Relaxed point defects in CaPtO3 (Cmcm)

Each is one defect in a periodic cell, named by the atoms that it adds and removes. Nearby atoms may have rearranged, and its site needn't be the most stable one. Unless it was free, the lattice is the bulk crystal's, which may come from another functional.

One Pt vacancy (Ca16O48Pt15, charge -4), loosely relaxed in r2SCAN:
79
Lattice="6.2832 0 -7.3502 -6.2832 0 -7.3502 0 9.8912 0" pbc="T T T"
O 0.001 6.22 -14.324
Ca 0.001 1.837 -13.242
O -1.516 4.079 -12.875
O 1.52 4.08 -12.876
O 0.002 9.2 -12.825
O -1.554 1.248 -11.359
O 1.555 1.249 -11.357
O 0.002 6.22 -11.401
Pt -1.56 4.937 -11.06
Pt 1.563 4.937 -11.06
Pt 0.001 9.866 -10.969
O -3.137 3.677 -10.655
O 3.139 3.677 -10.655
O -1.587 8.601 -10.668
O 1.588 8.601 -10.667
O 0.001 3.697 -10.64
O -3.069 0.806 -9.194
O 3.067 0.805 -9.194
Ca -1.57 2.508 -9.189
Ca 1.569 2.506 -9.189
O -1.567 5.754 -9.201
O 1.568 5.753 -9.201
Ca -3.159 7.402 -9.2
Ca 0.001 7.416 -9.182
Ca 3.16 7.402 -9.2
O -0.002 0.877 -9.146
Ca -4.746 2.33 -9.117
Ca 4.745 2.331 -9.117
O -3.13 3.7 -7.712
O 0 3.672 -7.702
O 3.131 3.699 -7.71
O -4.441 8.48 -7.691
O 4.443 8.481 -7.694
O -1.522 8.564 -7.719
O 1.524 8.564 -7.718
Pt 0.001 -0.001 -7.351
Pt -4.722 4.946 -7.352
Pt -1.571 4.945 -7.352
Pt 1.572 4.945 -7.352
Pt 4.724 4.944 -7.352
Pt -3.082 9.89 -7.352
Pt 3.084 9.89 -7.352
O -1.523 1.326 -6.986
O 1.524 1.325 -6.985
O -4.441 1.408 -7.01
O 4.443 1.409 -7.012
O -3.13 6.191 -6.994
O 0.001 6.218 -7.003
O 3.132 6.19 -6.993
Ca -4.743 7.558 -5.587
Ca 4.748 7.559 -5.587
O 0.004 9.013 -5.556
Ca -3.158 2.488 -5.505
Ca 0.001 2.473 -5.522
Ca 3.16 2.488 -5.505
O -1.566 4.136 -5.504
O 1.569 4.135 -5.504
Ca -1.568 7.384 -5.515
Ca 1.571 7.382 -5.515
O -3.066 9.086 -5.509
O 3.071 9.085 -5.509
O 0.001 6.192 -4.064
O -1.587 1.289 -4.036
O 1.589 1.289 -4.036
O -3.137 6.213 -4.049
O 3.14 6.212 -4.049
Pt 0.001 0.024 -3.731
Pt -3.141 9.89 -3.676
Pt 3.142 9.89 -3.676
Pt -1.561 4.953 -3.646
Pt 1.563 4.952 -3.646
O 0.001 3.669 -3.304
O -1.553 8.64 -3.347
O 1.555 8.641 -3.345
O 0 0.689 -1.877
O -1.519 5.808 -1.829
O 1.518 5.809 -1.829
Ca 0.001 8.057 -1.461
O 0.001 3.669 -0.381

One interstitial O atom (Ca16O49Pt16, charge -2), loosely relaxed in r2SCAN:
81
Lattice="6.2832 0 -7.3502 -6.2832 0 -7.3502 0 9.8912 0" pbc="T T T"
O -0.3 6.07 -14.308
Ca -0.034 2.471 -12.859
O 1.483 4.199 -12.884
Ca -1.545 7.401 -12.853
O 0.043 9.089 -12.869
Ca 1.644 7.423 -12.678
O -1.568 1.254 -11.357
O 1.57 1.272 -11.378
O -0.023 6.216 -11.353
Pt 3.144 0.009 -11.01
Pt -1.592 4.919 -11.036
Pt 1.548 4.947 -11.021
Pt -3.141 9.876 -10.982
Pt -0.002 9.885 -11.012
O -3.152 3.639 -10.693
O -0.011 3.663 -10.696
O 3.115 3.662 -10.715
O -1.563 8.608 -10.651
O 1.576 8.635 -10.607
O -0.03 0.819 -9.179
O 3.129 0.777 -9.155
O -3.134 0.915 -9.191
Ca 1.562 2.437 -9.21
Ca -1.565 2.539 -9.154
Ca 4.659 2.465 -9.199
O -1.5 5.714 -9.199
O 1.578 5.749 -9.183
O 4.684 5.694 -9.176
Ca -4.74 2.562 -9.136
Ca -0.005 7.416 -9.128
Ca 3.164 7.398 -9.145
Ca -3.125 7.314 -9.007
O -4.702 8.979 -7.911
O 3.044 3.506 -7.752
O 0.095 3.512 -7.743
O -3.168 3.809 -7.696
O 1.554 8.584 -7.685
O 4.753 8.629 -7.675
O -1.578 8.73 -7.698
Pt -3.128 0.132 -7.352
Pt 4.592 4.796 -7.361
Pt 1.574 4.864 -7.379
Pt -4.914 5.012 -7.382
O -4.592 6.965 -7.402
Pt 0.014 0.02 -7.338
Pt 6.274 0.093 -7.343
Pt -1.454 4.898 -7.344
Pt 3.14 9.846 -7.319
O 1.603 1.227 -6.975
O -1.51 1.334 -6.963
O -4.726 1.392 -6.992
O 0.098 6.176 -6.986
O 3.112 6.171 -6.996
O 4.634 1.25 -6.939
O -2.544 6.364 -6.908
Ca -3.173 2.573 -5.562
O 1.579 4.047 -5.558
Ca 0.003 2.42 -5.515
Ca 3.111 2.383 -5.505
O 4.622 4.049 -5.503
O -1.513 4.098 -5.513
Ca 1.59 7.368 -5.5
O 3.153 9.035 -5.472
O -3.135 9.142 -5.523
O 0.077 9.104 -5.492
Ca -1.496 7.497 -5.424
O -1.578 1.272 -4.017
O 1.574 1.258 -3.995
O -3.141 6.213 -3.975
O -0.005 6.181 -4.028
O 3.124 6.18 -4.027
Pt -1.579 4.925 -3.682
Pt 1.552 4.887 -3.731
Pt 0.009 0.002 -3.637
O -0.021 3.638 -3.352
O -1.572 8.634 -3.27
O 1.567 8.604 -3.316
O 1.519 5.67 -1.941
O -0.03 0.88 -1.832
Ca 0.052 7.371 -1.691
O -0.163 3.44 -0.336

One interstitial O atom (Ca16O49Pt16, charge -1, atomic moments summing to 0.9 μB), loosely relaxed in r2SCAN:
81
Lattice="6.2832 0 -7.3502 -6.2832 0 -7.3502 0 9.8912 0" pbc="T T T"
O -0.153 6.148 -14.368
Ca -0.037 2.441 -12.863
O 1.499 4.122 -12.891
O -0.08 9.116 -12.842
Ca 1.5 7.541 -12.667
O -1.598 1.261 -11.351
O 1.549 1.278 -11.361
O -0.03 6.21 -11.378
Pt -1.59 4.919 -11.059
Pt 1.548 4.941 -11.056
Pt -0.034 0.01 -10.988
Pt 3.123 0.03 -10.983
Pt -3.161 9.874 -10.992
O -3.161 3.654 -10.701
O -0.016 3.664 -10.704
O 3.121 3.671 -10.727
O -1.587 8.61 -10.643
O 1.551 8.658 -10.582
O -0.018 0.842 -9.169
O -3.163 0.857 -9.179
Ca -1.585 2.506 -9.176
Ca 1.568 2.468 -9.204
Ca 4.678 2.47 -9.202
O -1.538 5.709 -9.236
O 1.565 5.733 -9.209
O 4.674 5.734 -9.209
Ca 3.119 7.406 -9.15
O 3.122 0.807 -9.144
Ca -3.159 7.364 -9.092
Ca -0.034 7.411 -9.118
O 0.071 3.5 -7.729
O 3.125 3.555 -7.745
O -3.161 3.75 -7.711
O 1.536 8.607 -7.673
O 4.707 8.609 -7.672
O -4.755 8.757 -7.705
O -1.569 8.752 -7.709
Pt -4.886 4.894 -7.394
Pt -1.435 4.888 -7.388
Pt 1.597 4.858 -7.389
Pt 4.652 4.861 -7.387
Pt -0.003 0.046 -7.334
Pt 6.247 0.047 -7.333
Pt -3.16 0.072 -7.336
Pt 3.121 9.864 -7.318
O -4.066 6.558 -7.092
O -4.756 1.329 -6.984
O -1.564 1.329 -6.987
O 1.6 1.262 -6.97
O 4.642 1.263 -6.97
O 0.117 6.142 -7.018
O 3.122 6.177 -7.018
O -2.261 6.533 -7.042
Ca -3.159 2.519 -5.552
Ca 0.004 2.435 -5.515
Ca 3.125 2.417 -5.519
O -1.527 4.113 -5.537
O 1.585 4.076 -5.543
O 4.666 4.079 -5.54
Ca 1.558 7.38 -5.524
Ca 4.685 7.382 -5.52
O 3.122 9.041 -5.478
O -3.16 9.139 -5.489
O 0.046 9.12 -5.49
Ca -1.534 7.552 -5.3
O -1.587 1.279 -4.009
O 1.561 1.261 -4
O -3.16 6.217 -4.044
O -0.009 6.206 -4.032
O 3.122 6.198 -4.033
Pt -1.586 4.938 -3.705
Pt 1.552 4.918 -3.712
Pt -0.005 0.014 -3.634
O -0.022 3.662 -3.353
O 1.548 8.612 -3.291
O -1.588 8.661 -3.223
O 1.489 5.708 -1.894
O -0.021 0.846 -1.817
Ca 1.549 2.51 -1.822
Ca -0.007 7.412 -1.768
O -0.105 3.501 -0.372

One interstitial Ca atom (Ca17O48Pt16, charge +2), loosely relaxed in r2SCAN:
81
Lattice="6.2832 0 -7.3502 -6.2832 0 -7.3502 0 9.8912 0" pbc="T T T"
O -0.055 6.243 -14.386
Ca -0.092 2.389 -12.863
O 1.252 4.117 -12.863
Ca 1.488 7.552 -12.863
O -0.063 9.117 -12.863
O -1.591 1.282 -11.36
O 1.558 1.266 -11.361
O -0.055 6.243 -11.338
Pt -0.026 0.012 -11.015
Pt -1.612 4.949 -11.04
Pt 3.126 9.879 -10.994
Pt 1.454 4.969 -10.919
O -3.155 3.671 -10.668
O 3.128 3.706 -10.734
O -1.589 8.638 -10.68
O 1.543 8.627 -10.674
O -0.062 3.686 -10.633
O -3.157 0.812 -9.196
O -0.014 0.824 -9.187
O 3.126 0.812 -9.18
Ca -1.592 2.462 -9.184
Ca 1.566 2.463 -9.19
Ca 4.691 2.462 -9.191
O -1.582 5.801 -9.238
Ca -3.155 7.473 -9.243
Ca -0.015 7.487 -9.189
O 1.552 5.802 -9.138
O 4.701 5.801 -9.137
Ca 3.128 7.473 -9.132
O 0.035 3.689 -7.742
O 3.127 3.672 -7.707
O -4.74 8.627 -7.703
O -1.574 8.627 -7.704
O 1.559 8.637 -7.696
O 4.694 8.638 -7.696
O -3.155 3.707 -7.64
Pt -4.831 4.969 -7.456
Pt -1.48 4.971 -7.456
Pt -0.004 0.012 -7.36
Pt 6.256 0.012 -7.361
Pt -3.156 9.879 -7.381
Pt 3.126 0.009 -7.345
Pt 4.672 4.948 -7.335
Pt 1.585 4.951 -7.335
O -3.156 6.297 -7.145
O -4.726 1.266 -7.014
O -1.587 1.266 -7.014
O 1.561 1.281 -7.012
O 4.692 1.282 -7.014
O 0.028 6.246 -7.037
O 3.129 6.226 -6.976
Ca -3.16 2.165 -5.512
Ca 0.062 2.39 -5.512
Ca 3.127 2.448 -5.512
O -1.272 4.127 -5.512
O 1.597 4.118 -5.512
O 4.662 4.116 -5.512
Ca -3.155 4.923 -5.511
Ca 1.58 7.428 -5.512
Ca 4.676 7.428 -5.512
Ca -1.517 7.551 -5.513
O -3.154 9.101 -5.513
O 0.035 9.115 -5.513
O 3.128 9.092 -5.513
O -1.587 1.265 -4.01
O 1.561 1.281 -4.012
O 0.028 6.245 -3.987
O 3.129 6.227 -4.048
O -3.155 6.297 -3.878
Pt -0.003 0.012 -3.665
Pt 3.126 0.01 -3.681
Pt 1.586 4.95 -3.689
Pt -1.481 4.97 -3.568
O 0.036 3.688 -3.283
O -1.574 8.627 -3.322
O 1.559 8.637 -3.331
O 1.553 5.802 -1.887
O -0.014 0.824 -1.838
Ca 1.566 2.463 -1.835
Ca -0.015 7.487 -1.836
O -0.062 3.685 -0.392

One interstitial Ca atom (Ca17O48Pt16, charge +1, atomic moments summing to 0.9 μB), loosely relaxed in r2SCAN:
81
Lattice="6.2832 0 -7.3502 -6.2832 0 -7.3502 0 9.8912 0" pbc="T T T"
O -0.086 6.257 -14.381
Ca -0.1 2.399 -12.863
O 1.243 4.121 -12.862
Ca 1.487 7.535 -12.863
O -0.061 9.115 -12.863
O -1.593 1.28 -11.361
O 1.559 1.266 -11.366
O -0.089 6.257 -11.344
Pt -0.026 0.015 -11.015
Pt -1.623 4.948 -11.038
Pt 3.127 9.879 -10.999
Pt 1.432 4.97 -10.928
O -3.154 3.658 -10.661
O 3.128 3.714 -10.746
O -1.587 8.64 -10.675
O 1.542 8.63 -10.674
O -0.106 3.657 -10.636
O -3.155 0.814 -9.193
O -0.015 0.827 -9.187
O 3.128 0.815 -9.183
Ca -4.716 2.476 -9.168
Ca -1.592 2.477 -9.167
Ca 1.566 2.477 -9.207
Ca 4.692 2.478 -9.208
O -1.583 5.802 -9.232
Ca -3.157 7.46 -9.229
Ca -0.016 7.476 -9.188
O 1.55 5.8 -9.144
O 4.701 5.802 -9.143
Ca 3.126 7.459 -9.147
O 0.079 3.654 -7.736
O 3.129 3.66 -7.714
O -4.741 8.629 -7.702
O -1.572 8.629 -7.702
O 1.559 8.64 -7.701
O 4.696 8.64 -7.701
O -3.155 3.716 -7.627
Pt -0.003 0.013 -7.36
Pt 6.257 0.014 -7.361
Pt -4.85 4.97 -7.445
Pt -1.46 4.97 -7.447
Pt -3.156 9.879 -7.377
Pt 3.128 0.011 -7.349
Pt 1.594 4.947 -7.338
Pt 4.662 4.948 -7.337
O -3.163 6.319 -7.126
O -4.724 1.266 -7.008
O -1.588 1.265 -7.007
O 1.564 1.279 -7.015
O 4.69 1.28 -7.015
O 3.128 6.241 -6.981
O 0.06 6.255 -7.032
Ca -3.158 2.183 -5.512
Ca 0.072 2.4 -5.512
Ca 3.127 2.442 -5.513
O -1.266 4.123 -5.512
O 1.614 4.117 -5.512
O 4.647 4.116 -5.512
Ca -3.154 4.929 -5.509
Ca 1.581 7.423 -5.513
Ca 4.675 7.424 -5.513
Ca -1.517 7.533 -5.512
O -3.155 9.096 -5.513
O 0.033 9.113 -5.513
O 3.128 9.094 -5.513
O -1.587 1.265 -4.017
O 1.564 1.279 -4.011
O 3.128 6.242 -4.044
O 0.062 6.255 -3.993
O -3.162 6.322 -3.897
Pt -0.002 0.013 -3.665
Pt 3.127 0.01 -3.676
Pt 1.597 4.947 -3.687
Pt -1.459 4.969 -3.578
O 0.082 3.652 -3.288
O -1.572 8.629 -3.324
O 1.559 8.639 -3.326
O 1.551 5.8 -1.881
O -0.014 0.827 -1.838
Ca -0.015 7.476 -1.837
O -0.102 3.658 -0.389

One interstitial Pt atom (Ca16O48Pt17, charge +2, atomic moments summing to 1.9 μB), loosely relaxed in r2SCAN:
81
Lattice="6.2832 0 -7.3502 -6.2832 0 -7.3502 0 9.8912 0" pbc="T T T"
Pt -0.018 9.879 -14.667
O 1.573 3.862 -12.854
Ca -0.069 2.366 -12.802
Ca -1.601 7.479 -12.811
O 0.006 9.121 -12.798
Ca 1.572 7.633 -12.166
O -1.592 1.254 -11.367
O -0.014 6.16 -11.411
O 1.572 1.298 -11.301
Pt 1.572 4.889 -11.07
Pt -1.573 4.913 -11.044
Pt -3.137 9.872 -11.022
Pt -0.009 0.055 -10.939
Pt 3.153 0.055 -10.938
O -3.129 3.6 -10.739
O 3.151 3.649 -10.699
O -0.01 3.652 -10.699
O -1.556 8.638 -10.627
O 1.572 8.79 -10.345
Ca -3.074 7.398 -9.355
O 1.571 5.772 -9.28
O -3.102 0.767 -9.167
Ca -1.563 2.491 -9.186
Ca 1.57 2.509 -9.166
Ca 4.704 2.492 -9.188
O -1.5 5.761 -9.22
O 4.635 5.756 -9.221
O -0.008 0.874 -9.131
O 3.149 0.872 -9.13
Ca 0.003 7.47 -9.07
Ca 3.141 7.471 -9.07
O -2.857 3.703 -7.659
O 0.015 3.699 -7.735
O 3.125 3.697 -7.734
O 5.996 3.696 -7.655
O -4.711 8.596 -7.709
O -1.528 8.668 -7.672
O 4.67 8.668 -7.668
O 1.572 8.675 -7.619
Pt -4.715 4.163 -7.447
Pt -1.471 5.034 -7.354
Pt 1.57 4.981 -7.415
Pt 4.613 5.029 -7.353
Pt 0.006 0.045 -7.316
Pt 3.138 0.045 -7.317
Pt -3.122 9.88 -7.317
Pt -4.709 6.56 -7.169
O -2.78 6.529 -7.062
O 5.926 6.528 -7.07
O -4.711 1.267 -7.002
O -1.591 1.278 -6.99
O 1.572 1.331 -6.983
O 4.734 1.277 -6.989
O 0.085 6.303 -7.012
O 3.059 6.301 -7.012
Ca 0.008 2.482 -5.578
Ca 3.136 2.482 -5.578
O 1.575 4.173 -5.612
Ca -3.07 2.365 -5.453
O -1.554 4.165 -5.537
O 4.697 4.165 -5.534
Ca 1.572 7.42 -5.505
Ca -1.536 7.479 -5.455
O 0.017 9.097 -5.499
O 3.128 9.1 -5.5
O -3.141 9.124 -5.447
O 1.572 1.208 -4.109
O -3.126 6.162 -4.06
O -1.548 1.253 -4.017
O 0.024 6.154 -4.033
O 3.117 6.158 -4.028
Pt 1.572 4.838 -3.74
Pt -1.571 4.911 -3.696
Pt -0.003 9.871 -3.67
O -0.013 3.598 -3.395
O -1.584 8.638 -3.274
O 1.572 8.594 -3.312
Ca 1.571 2.268 -2.121
Ca -0.064 7.381 -2.008
O -0.042 0.771 -1.816
O 1.552 5.249 -1.845

One interstitial Pt atom (Ca16O48Pt17, charge +1, atomic moments summing to 0.9 μB), loosely relaxed in r2SCAN:
81
Lattice="6.2832 0 -7.3502 -6.2832 0 -7.3502 0 9.8912 0" pbc="T T T"
Pt -0.017 9.881 -14.667
Ca -0.071 2.376 -12.809
O 1.574 3.854 -12.843
Ca -1.6 7.466 -12.817
O 0.004 9.118 -12.797
Ca 1.571 7.625 -12.167
O -1.592 1.252 -11.367
O -0.016 6.161 -11.411
O 1.572 1.296 -11.302
Pt 1.572 4.89 -11.069
Pt -1.573 4.911 -11.047
Pt -3.139 9.87 -11.017
Pt -0.01 0.053 -10.938
Pt 3.154 0.052 -10.937
O -3.129 3.6 -10.737
O -0.009 3.65 -10.699
O 3.15 3.647 -10.699
O -1.558 8.635 -10.621
O 1.572 8.788 -10.342
O 1.57 5.787 -9.284
Ca -3.087 7.371 -9.336
O -3.105 0.777 -9.165
Ca -1.561 2.5 -9.184
Ca 1.571 2.514 -9.164
Ca 4.703 2.5 -9.185
O -1.496 5.766 -9.226
O 4.629 5.76 -9.227
O -0.007 0.877 -9.131
O 3.149 0.877 -9.13
Ca -0.001 7.466 -9.064
Ca 3.145 7.466 -9.065
O -2.859 3.705 -7.667
O 0.024 3.68 -7.739
O 3.117 3.679 -7.737
O 5.999 3.697 -7.662
O -4.71 8.597 -7.702
O -1.523 8.678 -7.672
O 4.667 8.677 -7.671
O 1.572 8.677 -7.617
Pt -4.714 4.191 -7.435
Pt -1.468 5.028 -7.363
Pt 1.571 4.972 -7.422
Pt 4.611 5.024 -7.363
Pt 0.007 0.048 -7.314
Pt 3.138 0.048 -7.314
Pt -3.123 9.882 -7.316
Pt -4.709 6.565 -7.15
O 5.9 6.548 -7.089
O -2.753 6.551 -7.082
O -4.711 1.269 -7.001
O -1.589 1.282 -6.988
O 1.572 1.331 -6.978
O 4.734 1.281 -6.988
O 0.089 6.3 -7.011
O 3.056 6.299 -7.011
Ca 0.01 2.487 -5.579
Ca 3.134 2.487 -5.578
O 1.576 4.151 -5.621
Ca -3.068 2.375 -5.459
O -1.549 4.155 -5.54
O 4.694 4.156 -5.537
Ca 1.572 7.409 -5.506
Ca -1.538 7.469 -5.462
O 0.019 9.094 -5.497
O 3.128 9.093 -5.497
O -3.141 9.119 -5.446
O 1.572 1.21 -4.103
O -3.126 6.162 -4.062
O -1.548 1.251 -4.017
O 0.02 6.154 -4.038
O 3.118 6.158 -4.031
Pt 1.57 4.838 -3.746
Pt -1.573 4.909 -3.699
Pt -0.001 9.869 -3.666
O -0.015 3.598 -3.394
O -1.581 8.634 -3.27
O 1.571 8.591 -3.307
Ca 1.571 2.289 -2.116
Ca -0.052 7.354 -1.989
O -0.038 0.778 -1.814
O 1.545 5.275 -1.847

O in place of one Ca atom (Ca15O49Pt16, charge -2), loosely relaxed in r2SCAN:
80
Lattice="6.2832 0 -7.3502 -6.2832 0 -7.3502 0 9.8912 0" pbc="T T T"
O 0.003 6.289 -14.37
O 1.451 4.226 -12.866
Ca -1.564 7.394 -12.859
O 0.011 9.035 -12.869
O -1.614 1.212 -11.275
O 1.599 1.234 -11.321
O 0.001 6.279 -11.342
Pt 0.006 0.008 -11.04
Pt -1.565 5.015 -10.991
Pt 1.545 4.982 -11.021
Pt -3.139 9.853 -10.992
O 3.102 3.68 -10.679
O -1.557 8.594 -10.668
O 1.589 8.61 -10.673
O -3.127 3.719 -10.625
O -0.015 3.778 -10.567
O -3.129 0.796 -9.171
O 0.022 0.816 -9.191
O 3.165 0.816 -9.169
Ca -1.55 2.484 -9.206
Ca 1.575 2.488 -9.195
O -4.687 5.793 -9.205
O 1.585 5.774 -9.159
Ca -3.119 7.426 -9.177
Ca 0.015 7.437 -9.172
Ca 3.153 7.422 -9.19
Ca -4.707 2.478 -9.131
O -1.552 5.785 -9.126
O 0.002 3.644 -7.666
O -3.175 3.689 -7.688
O 3.169 3.695 -7.697
O -4.623 8.541 -7.676
O -1.511 8.586 -7.694
O 1.565 8.594 -7.684
O 4.719 8.569 -7.707
Pt -4.726 5.004 -7.352
Pt -6.211 9.802 -7.383
Pt 0.023 9.889 -7.352
Pt -1.577 4.922 -7.314
Pt 1.573 4.932 -7.332
Pt 4.726 4.997 -7.348
Pt -3.093 9.856 -7.348
Pt 3.154 9.864 -7.335
O 4.84 1.173 -7.249
O -4.66 1.176 -7.05
O -1.552 1.265 -7.017
O 1.593 1.267 -6.991
O -3.106 6.226 -6.961
O -0.002 6.186 -6.963
O 3.116 6.234 -6.984
O 5.195 2.129 -6.286
Ca -0.046 2.438 -5.518
Ca -3.475 2.493 -5.518
O -1.658 4.052 -5.506
O 1.543 4.102 -5.502
O 4.641 4.307 -5.48
Ca -4.693 7.403 -5.495
Ca -1.559 7.4 -5.511
Ca 1.577 7.397 -5.502
O 3.152 9.044 -5.494
O -3.113 9.057 -5.496
O 0.011 9.062 -5.52
Ca 3.248 2.553 -5.376
O -1.564 1.268 -4.008
O 1.59 1.257 -3.999
O -3.13 6.225 -4.032
O -0.015 6.188 -4.044
O 3.112 6.253 -4.007
Pt -1.591 4.923 -3.697
Pt 1.566 4.946 -3.675
Pt -3.125 9.881 -3.656
Pt 0.013 9.882 -3.682
O -0.003 3.649 -3.367
O -1.539 8.597 -3.327
O 1.539 8.576 -3.324
O 0.04 0.784 -1.854
Ca -1.543 2.53 -1.884
O -1.573 5.769 -1.868
Ca 0.006 7.413 -1.861
O 0.017 3.836 -0.524

O in place of one Ca atom (Ca15O49Pt16, charge -4), loosely relaxed in r2SCAN:
80
Lattice="6.2832 0 -7.3502 -6.2832 0 -7.3502 0 9.8912 0" pbc="T T T"
O -0.015 6.328 -14.396
O -0.306 2.257 -13.175
O 1.471 4.277 -12.88
O 0.053 9.052 -12.86
O -0.017 6.284 -11.378
O -1.626 1.177 -11.319
O 1.592 1.232 -11.296
Pt -1.58 5.012 -11.022
Pt 1.534 4.994 -11.021
Pt 0.005 9.883 -11.038
Pt 3.155 9.888 -10.995
O -3.117 3.691 -10.679
O 3.081 3.69 -10.671
O -1.574 8.579 -10.698
O 1.587 8.608 -10.662
O -0.028 3.779 -10.573
O -3.127 0.785 -9.182
O -0.017 0.778 -9.189
O 3.2 0.872 -9.167
Ca 1.563 2.443 -9.179
Ca -4.707 2.471 -9.161
Ca -1.559 2.457 -9.216
O 1.56 5.76 -9.155
O 4.656 5.831 -9.25
Ca -3.162 7.413 -9.197
Ca -0.074 7.372 -9.22
O -1.627 5.719 -9.136
Ca 3.055 7.529 -9.055
O -0.003 3.601 -7.67
O -3.237 3.67 -7.712
O 3.195 3.697 -7.726
O 1.23 8.28 -7.709
O -4.631 8.503 -7.712
O -1.567 8.496 -7.705
O 4.751 8.71 -7.671
Pt -4.749 5.02 -7.382
Pt 4.707 5.05 -7.394
Pt -3.088 9.829 -7.364
Pt -0.024 9.811 -7.366
Pt -6.179 0.012 -7.329
Pt 3.144 0.061 -7.327
Pt -1.608 4.862 -7.316
Pt 1.564 4.896 -7.33
O -4.571 1.203 -7.067
O 1.501 1.219 -7.023
O -1.573 1.272 -7.02
O -0.047 6.083 -6.952
O -3.119 6.194 -6.966
O 3.088 6.237 -6.982
O 5.294 1.6 -6.875
Ca 1.541 7.424 -5.559
Ca 0.003 2.386 -5.54
Ca -3.519 2.494 -5.516
Ca 3.557 2.467 -5.537
O -1.653 4.007 -5.5
O 1.629 4.02 -5.518
O 4.655 4.374 -5.535
Ca -4.699 7.401 -5.512
Ca -1.578 7.377 -5.519
Ca 4.698 7.476 -5.547
O -3.124 9.039 -5.494
O -0.05 9.046 -5.498
O 3.093 9.066 -5.513
O -0.02 6.169 -4.068
O -1.572 1.277 -4.004
O 1.569 1.25 -3.996
O -3.144 6.228 -4.038
O 3.098 6.243 -4.038
Pt -1.602 4.922 -3.702
Pt 1.562 4.918 -3.716
Pt 3.114 9.839 -3.656
Pt -0.01 9.884 -3.663
O -0.013 3.634 -3.392
O -1.562 8.595 -3.309
O 1.497 8.556 -3.325
O 1.543 5.794 -1.897
O 0.017 0.826 -1.833
Ca -1.538 2.512 -1.831
Ca -0.034 7.473 -1.835
O -0.018 3.892 -0.593

O in place of one Ca atom (Ca15O49Pt16, charge -1, atomic moments summing to 0.9 μB), loosely relaxed in r2SCAN:
80
Lattice="6.2832 0 -7.3502 -6.2832 0 -7.3502 0 9.8912 0" pbc="T T T"
O -0.005 6.278 -14.365
O 1.454 4.215 -12.86
Ca -1.559 7.415 -12.86
O 0.023 9.049 -12.87
O -1.6 1.211 -11.278
O 1.603 1.231 -11.32
O -0.005 6.272 -11.35
Pt 0.015 0.004 -11.035
Pt -1.564 4.999 -11.004
Pt 1.545 4.982 -11.022
Pt -3.133 9.858 -10.999
O 3.102 3.685 -10.681
O -1.556 8.595 -10.674
O 1.59 8.612 -10.669
O -3.127 3.709 -10.637
O -0.017 3.776 -10.576
O -3.124 0.791 -9.175
O 0.026 0.815 -9.189
O 3.175 0.823 -9.169
Ca -1.548 2.479 -9.198
Ca 1.574 2.489 -9.202
O -4.697 5.778 -9.2
O -1.55 5.763 -9.152
O 1.585 5.774 -9.164
Ca -3.123 7.418 -9.184
Ca 0.014 7.436 -9.18
Ca 3.157 7.426 -9.201
Ca -4.699 2.468 -9.149
O -0.002 3.649 -7.667
O -3.182 3.68 -7.688
O 3.17 3.684 -7.697
O -4.641 8.55 -7.682
O -1.505 8.583 -7.695
O 1.608 8.624 -7.68
O 4.723 8.592 -7.705
Pt 4.714 4.995 -7.352
Pt -6.197 9.818 -7.383
Pt -3.089 9.852 -7.352
Pt 0.03 9.888 -7.351
Pt -1.587 4.92 -7.326
Pt 1.571 4.934 -7.338
Pt -4.737 4.986 -7.345
Pt 3.159 9.886 -7.335
O 4.864 1.207 -7.186
O -4.651 1.182 -7.057
O -1.548 1.253 -7.019
O 1.597 1.279 -6.99
O -3.13 6.211 -6.979
O -0.004 6.187 -6.979
O 3.119 6.238 -7.004
O 5.237 2.085 -6.15
Ca -0.058 2.448 -5.518
Ca -3.464 2.484 -5.514
O -1.66 4.073 -5.509
O 1.54 4.111 -5.504
O 4.566 4.335 -5.503
Ca -4.692 7.404 -5.494
Ca -1.556 7.402 -5.514
Ca 1.581 7.395 -5.499
O -3.113 9.057 -5.498
O 0.02 9.062 -5.519
O 3.152 9.059 -5.499
Ca 3.191 2.532 -5.383
O -1.561 1.263 -4.018
O 1.592 1.26 -4.001
O -3.132 6.224 -4.034
O -0.014 6.189 -4.04
O 3.116 6.246 -4.008
Pt -1.593 4.927 -3.695
Pt 1.565 4.946 -3.675
Pt -3.12 9.878 -3.657
Pt 0.018 9.88 -3.681
O -0.003 3.656 -3.353
O -1.533 8.597 -3.33
O 1.554 8.585 -3.322
O 0.03 0.793 -1.853
Ca -1.551 2.52 -1.918
O -1.571 5.76 -1.859
Ca 0.008 7.416 -1.863
O -0.025 3.811 -0.471
